Relaxed structures: Pm-3m LaPd3(110) on Pnma TiSi(110)

3 cells of LaPd3(110) on 2 of TiSi(110), with [1-11] along [1-10]; the film is strained by +2.7% and −2.6% in the plane and +0.4% along its normal. The learned potential PET-MAD placed the film on the substrate, for up to three pairs of terminations. DFT then relaxed up to 6 Å on each side of the interface, with the rest of the substrate held and the rest of the film rigid, and the same atoms of each slab alone.

The interface (12 La, 36 Pd, 32 Si and 32 Ti atoms), relaxed in r2SCAN+rVV10:
112
Lattice="0 7.4433 0 -9.9762 0 0 0 0 38.4" pbc="T T F"
Si -8.141 0.611 7.349
Si -3.153 0.611 7.349
Ti -5.627 0.014 7.966
Ti -0.639 0.014 7.966
Si -6.843 2.145 8.55
Si -1.855 2.145 8.55
Ti -9.374 2.746 8.467
Ti -4.386 2.746 8.467
Si -9.343 5.261 8.82
Si -4.355 5.261 8.82
Ti -6.884 4.509 9.479
Ti -1.896 4.509 9.479
Ti -8.123 7.362 9.877
Ti -3.135 7.362 9.877
Si -5.708 6.593 10.297
Si -0.72 6.593 10.297
Si -8.161 2.371 10.601
Si -3.172 2.371 10.601
Ti -5.616 1.622 10.975
Ti -0.628 1.622 10.975
Ti -9.331 4.509 11.416
Ti -4.343 4.509 11.416
Si -6.744 3.751 11.883
Si -1.756 3.751 11.883
Si -9.251 6.955 12.149
Si -4.263 6.955 12.149
Ti -6.847 6.202 12.57
Ti -1.859 6.202 12.57
Ti -8.121 1.627 13.021
Ti -3.133 1.627 13.021
Si -5.71 0.879 13.439
Si -0.722 0.879 13.439
Si -8.204 4.101 13.717
Si -3.216 4.101 13.717
Ti -5.627 3.353 14.135
Ti -0.639 3.353 14.135
Ti -9.334 6.242 14.61
Ti -4.354 6.227 14.598
Si -6.761 5.478 15.034
Si -1.776 5.496 15.007
Si -9.267 1.271 15.307
Si -4.259 1.252 15.304
Ti -6.853 0.51 15.72
Ti -1.841 0.505 15.795
Ti -8.13 3.401 16.197
Ti -3.132 3.412 16.192
Si -5.712 2.633 16.566
Si -0.742 2.644 16.634
Si -8.202 5.896 16.878
Si -3.177 5.917 16.853
Ti -0.634 5.134 17.231
Ti -5.606 5.094 17.303
Ti -4.353 0.5 17.762
Ti -9.336 0.601 17.779
Si -6.845 7.282 18.218
Si -4.315 2.914 18.446
Si -9.363 3.139 18.473
Si -1.713 7.149 18.5
Ti -6.954 2.3 18.745
Ti -1.88 2.281 18.954
Ti -3.204 5.051 19.124
Ti -8.061 5.163 19.265
Si -5.712 4.23 19.834
Pd -0.812 4.973 20.034
Pd -5.492 6.489 19.966
Pd -3.02 0.171 20.506
Pd -7.803 0.405 20.476
Pd -9.527 2.598 20.712
Pd -4.43 2.441 20.773
Pd -8.245 5.463 21.881
La -0.437 0.071 21.951
Pd -2.043 2.594 21.998
Pd -5.415 0.311 22.277
La -7.045 2.752 22.256
Si -0.324 4.272 22.297
La -3.749 5.181 22.284
Pd -2.905 0.347 23.596
Pd -7.902 0.206 23.653
Pd -4.549 2.723 23.708
Pd -9.54 2.507 23.762
Pd -6.235 5.205 23.77
Pd -1.423 5.465 23.989
La -5.407 0.246 25.22
Pd -0.402 0.264 25.174
Pd -7.085 2.714 25.192
La -2.082 2.705 25.202
La -8.742 5.199 25.191
Pd -3.825 5.159 25.233
Pd -7.908 0.221 26.694
Pd -2.935 0.229 26.698
Pd -9.585 2.71 26.698
Pd -4.582 2.702 26.694
Pd -6.26 5.191 26.698
Pd -1.257 5.184 26.694
La -0.431 0.225 28.138
La -7.082 2.706 28.138
La -3.757 5.187 28.138
Pd -5.422 0.221 28.242
Pd -2.097 2.702 28.242
Pd -8.748 5.184 28.242
Pd -7.879 0.178 29.721
Pd -2.966 0.266 29.726
Pd -9.617 2.747 29.726
Pd -4.554 2.659 29.721
Pd -1.229 5.14 29.721
Pd -6.292 5.228 29.726
Pd -0.433 0.221 30.938
Pd -7.083 2.702 30.938
Pd -3.758 5.183 30.938
La -5.426 0.228 31.157
La -2.1 2.709 31.157
La -8.751 5.19 31.157

The strained slab of Pm-3m LaPd3(110) alone (12 La and 36 Pd atoms), relaxed in r2SCAN+rVV10:
48
Lattice="0 7.4433 0 -9.9762 0 0 0 0 24" pbc="T T F"
Pd -7.849 0.084 6.928
Pd -2.971 0.286 6.929
Pd -4.523 2.565 6.928
Pd -9.622 2.768 6.929
Pd -1.198 5.046 6.928
Pd -6.297 5.249 6.929
La -0.422 0.184 8.018
La -7.073 2.665 8.018
La -3.748 5.146 8.018
Pd -5.41 0.185 8.217
Pd -2.085 2.666 8.217
Pd -8.735 5.147 8.217
Pd -7.927 0.209 9.686
Pd -2.893 0.158 9.687
Pd -9.544 2.64 9.687
Pd -4.602 2.691 9.686
Pd -6.218 5.121 9.687
Pd -1.276 5.172 9.686
La -5.409 0.184 11.094
Pd -0.422 0.184 11.109
Pd -7.073 2.665 11.109
La -2.084 2.665 11.094
La -8.735 5.146 11.094
Pd -3.747 5.146 11.109
Pd -7.896 0.181 12.592
Pd -2.923 0.189 12.596
Pd -9.574 2.67 12.596
Pd -4.571 2.663 12.592
Pd -1.245 5.144 12.592
Pd -6.248 5.151 12.596
La -0.42 0.185 14.037
La -7.07 2.666 14.037
La -3.745 5.147 14.037
Pd -5.411 0.181 14.141
Pd -2.085 2.663 14.141
Pd -8.736 5.144 14.141
Pd -7.868 0.138 15.62
Pd -2.955 0.226 15.625
Pd -4.542 2.619 15.62
Pd -9.605 2.707 15.625
Pd -1.217 5.1 15.62
Pd -6.28 5.188 15.625
Pd -0.421 0.181 16.837
Pd -7.072 2.662 16.837
Pd -3.746 5.143 16.837
La -5.414 0.188 17.056
La -2.089 2.669 17.056
La -8.74 5.15 17.056

The interface (12 La, 36 Pd, 32 Si and 32 Ti atoms), relaxed in r2SCAN+rVV10:
112
Lattice="0 7.4433 0 -9.9762 0 0 0 0 38.4" pbc="T T F"
Si -5.536 4.837 7.631
Si -0.548 4.837 7.631
Ti -8.03 5.649 7.56
Ti -3.042 5.649 7.56
Si -8.194 0.673 7.856
Si -3.206 0.673 7.856
Ti -5.611 7.326 8.509
Ti -0.623 7.326 8.509
Ti -9.339 2.788 8.936
Ti -4.351 2.788 8.936
Si -6.794 2.088 9.106
Si -1.806 2.088 9.106
Si -9.294 5.229 9.619
Si -4.306 5.229 9.619
Ti -6.86 4.489 9.993
Ti -1.872 4.489 9.993
Ti -8.126 7.371 10.438
Ti -3.138 7.371 10.438
Si -5.734 6.614 10.901
Si -0.746 6.614 10.901
Si -8.173 2.362 11.135
Si -3.185 2.362 11.135
Ti -5.622 1.622 11.539
Ti -0.634 1.622 11.539
Ti -9.341 4.475 12.046
Ti -4.353 4.475 12.046
Si -6.762 3.738 12.442
Si -1.774 3.738 12.442
Si -9.254 6.939 12.712
Si -4.266 6.939 12.712
Ti -6.843 6.191 13.13
Ti -1.855 6.191 13.13
Ti -8.121 1.627 13.6
Ti -3.133 1.627 13.6
Si -5.703 0.875 14.033
Si -0.721 0.868 14.021
Si -8.193 4.104 14.295
Si -3.21 4.085 14.312
Ti -5.619 3.346 14.699
Ti -0.632 3.344 14.692
Ti -9.332 6.218 15.206
Ti -4.371 6.22 15.173
Si -6.784 5.481 15.635
Si -1.786 5.483 15.587
Si -9.23 1.23 15.839
Si -4.236 1.245 15.875
Ti -6.827 0.497 16.381
Ti -1.833 0.483 16.368
Ti -8.082 3.354 16.718
Ti -3.102 3.38 16.787
Si -0.684 2.624 17.121
Si -5.613 2.667 17.133
Si -3.213 5.929 17.42
Si -8.16 5.754 17.622
Ti -0.624 5.075 17.788
Ti -5.613 5.068 17.893
Ti -9.399 0.487 18.218
Ti -4.455 0.54 18.319
Si -9.299 3.075 18.979
Si -1.837 7.215 18.994
Ti -6.942 2.25 19.128
Si -6.854 7.125 19.069
Si -4.416 2.95 19.337
Ti -1.757 2.45 19.381
Pd -2.892 4.815 19.433
Pd -0.144 6.115 20.362
Pd -5.106 6.197 20.448
Pd -8.559 0.888 20.615
Pd -3.253 0.94 20.687
Pd -6.267 3.902 20.803
Pd -3.782 3.407 21.785
Pd -7.611 6.07 21.868
La -5.875 1.107 22.016
Pd -0.875 1.164 22.008
La -9.23 3.607 21.965
La -2.464 5.995 22.118
Pd -5.043 6.014 23.41
Pd -8.358 1.135 23.49
Pd -3.368 1.056 23.518
Pd -6.718 3.561 23.505
Pd 0 6.068 23.479
Pd -1.657 3.544 23.561
La -4.208 3.563 24.942
La -7.501 6.061 24.945
Pd -5.858 1.091 24.951
La -0.854 1.087 24.996
Pd -9.168 3.582 24.963
Pd -2.531 6.037 24.987
Pd -8.35 1.087 26.444
Pd -3.347 1.094 26.448
Pd -6.672 3.575 26.448
Pd -1.699 3.568 26.444
Pd -5.024 6.049 26.444
Pd -0.021 6.057 26.448
La -5.85 1.091 27.888
La -9.175 3.572 27.888
La -2.525 6.053 27.888
Pd -0.859 1.087 27.992
Pd -4.184 3.568 27.992
Pd -7.51 6.049 27.992
Pd -8.378 1.044 29.471
Pd -3.315 1.132 29.476
Pd -1.727 3.525 29.471
Pd -6.64 3.613 29.476
Pd -5.053 6.006 29.471
Pd -9.966 6.094 29.476
Pd -5.848 1.087 30.688
Pd -9.174 3.568 30.688
Pd -2.523 6.049 30.688
La -0.855 1.094 30.907
La -4.181 3.575 30.907
La -7.506 6.056 30.907

The interface (12 La, 36 Pd, 32 Si and 32 Ti atoms), relaxed in r2SCAN+rVV10:
112
Lattice="0 7.4433 0 -9.9762 0 0 0 0 38.4" pbc="T T F"
Ti -8.03 5.649 7.213
Ti -3.042 5.649 7.213
Si -5.536 4.837 7.284
Si -0.548 4.837 7.284
Si -8.194 0.673 7.508
Si -3.206 0.673 7.508
Ti -5.611 7.326 8.162
Ti -0.623 7.326 8.162
Ti -9.339 2.788 8.589
Ti -4.351 2.788 8.589
Si -6.794 2.088 8.759
Si -1.806 2.088 8.759
Si -9.294 5.229 9.272
Si -4.306 5.229 9.272
Ti -6.86 4.489 9.646
Ti -1.872 4.489 9.646
Ti -8.126 7.371 10.091
Ti -3.138 7.371 10.091
Si -5.734 6.614 10.554
Si -0.746 6.614 10.554
Si -8.173 2.362 10.787
Si -3.185 2.362 10.787
Ti -5.622 1.622 11.192
Ti -0.634 1.622 11.192
Ti -9.341 4.475 11.698
Ti -4.353 4.475 11.698
Si -6.762 3.738 12.095
Si -1.774 3.738 12.095
Si -9.254 6.939 12.365
Si -4.266 6.939 12.365
Ti -6.843 6.191 12.782
Ti -1.855 6.191 12.782
Ti -8.121 1.627 13.252
Ti -3.133 1.627 13.252
Si -5.698 0.875 13.668
Si -0.719 0.872 13.683
Si -8.204 4.082 13.963
Si -3.211 4.099 13.959
Ti -5.626 3.346 14.366
Ti -0.639 3.342 14.35
Ti -9.362 6.212 14.83
Ti -4.343 6.231 14.861
Si -6.774 5.487 15.223
Si -1.814 5.48 15.278
Si -9.233 1.234 15.528
Si -4.237 1.251 15.505
Ti -6.806 0.502 15.979
Ti -1.835 0.47 16.034
Ti -8.101 3.368 16.439
Ti -3.112 3.381 16.415
Si -5.643 2.633 16.823
Si -0.679 2.633 16.778
Si -8.175 5.924 17.083
Si -3.16 5.777 17.307
Ti -5.614 5.096 17.4
Ti -0.601 5.07 17.458
Ti -4.286 0.597 17.916
Ti -9.329 0.56 17.98
Si -6.694 7.259 18.505
Ti -1.962 2.143 18.827
Si -9.476 3.031 18.809
Si -4.325 3.243 18.788
Si -1.731 7.044 18.754
Ti -6.876 2.338 18.983
Pd -7.967 4.881 19.144
Pd -5.092 6.128 19.903
Pd -0.612 1.002 20.589
Pd -8.496 2.569 20.937
Pd -6.101 3.969 21.085
La -1.151 4.476 21.098
Pd -2.733 6.793 21.085
La -4.397 1.639 21.316
La -7.863 6.932 21.29
Pd -3.608 4.331 22.656
Pd -5.264 6.685 22.719
Pd -1.967 1.934 22.791
Pd -8.61 4.477 22.806
Pd -0.322 6.753 22.833
Pd -6.81 1.714 22.886
La -9.427 1.872 24.165
La -6.084 4.298 24.21
Pd -1.128 4.304 24.154
Pd -7.753 6.819 24.224
Pd -4.385 1.846 24.255
La -2.785 6.781 24.261
Pd -6.92 1.84 25.703
Pd -1.932 1.84 25.703
Pd -8.583 4.321 25.703
Pd -3.595 4.321 25.703
Pd -5.257 6.802 25.703
Pd -0.269 6.802 25.703
La -4.422 1.84 27.154
Pd -9.426 1.852 27.224
Pd -6.101 4.334 27.224
La -1.096 4.321 27.154
La -7.747 6.802 27.154
Pd -2.776 6.815 27.224
Pd -6.959 1.898 28.599
Pd -3.634 4.379 28.599
Pd -0.308 6.861 28.599
Pd -1.886 1.785 28.687
Pd -8.537 4.266 28.687
Pd -5.211 6.747 28.687
Pd -4.371 1.75 29.963
Pd -1.046 4.231 29.963
Pd -7.697 6.712 29.963
La -9.439 1.8 30.32
La -6.113 4.282 30.32
La -2.788 6.763 30.32
Pd -6.691 1.4 31.238
Pd -3.366 3.881 31.238
Pd -0.04 6.362 31.238

The strained slab of Pm-3m LaPd3(110) alone (12 La and 36 Pd atoms), relaxed in r2SCAN+rVV10:
48
Lattice="0 7.4433 0 -9.9762 0 0 0 0 25.6" pbc="T T F"
Pd -8.258 4.739 7.156
Pd -5.139 6.099 7.561
Pd -0.75 0.994 8.087
Pd -8.505 2.381 8.296
La -7.807 7.054 8.309
La -4.399 1.708 8.371
La -1.047 4.316 8.352
Pd -6.14 3.891 8.609
Pd -2.763 6.738 8.616
Pd -3.61 4.321 9.821
Pd -8.587 4.489 10.007
Pd -0.259 6.672 10.037
Pd -2.068 2.014 10.072
Pd -5.246 6.816 10.09
Pd -6.75 1.667 10.151
La -9.418 1.854 11.326
Pd -1.114 4.316 11.392
Pd -7.76 6.821 11.435
Pd -4.391 1.871 11.47
La -6.075 4.335 11.475
La -2.742 6.813 11.507
Pd -6.911 1.855 12.943
Pd -1.923 1.855 12.943
Pd -8.573 4.336 12.943
Pd -3.585 4.336 12.943
Pd -5.248 6.817 12.943
Pd -0.26 6.817 12.943
La -4.412 1.856 14.394
La -1.087 4.337 14.394
La -7.738 6.818 14.394
Pd -9.417 1.868 14.464
Pd -6.092 4.349 14.464
Pd -2.766 6.83 14.464
Pd -6.95 1.914 15.838
Pd -3.625 4.395 15.838
Pd -0.299 6.876 15.838
Pd -1.877 1.801 15.927
Pd -8.527 4.282 15.927
Pd -5.202 6.763 15.927
Pd -4.362 1.765 17.202
Pd -1.037 4.246 17.202
Pd -7.688 6.727 17.202
La -9.429 1.816 17.56
La -6.104 4.297 17.56
La -2.779 6.778 17.56
Pd -6.682 1.415 18.478
Pd -3.356 3.896 18.478
Pd -0.031 6.377 18.478
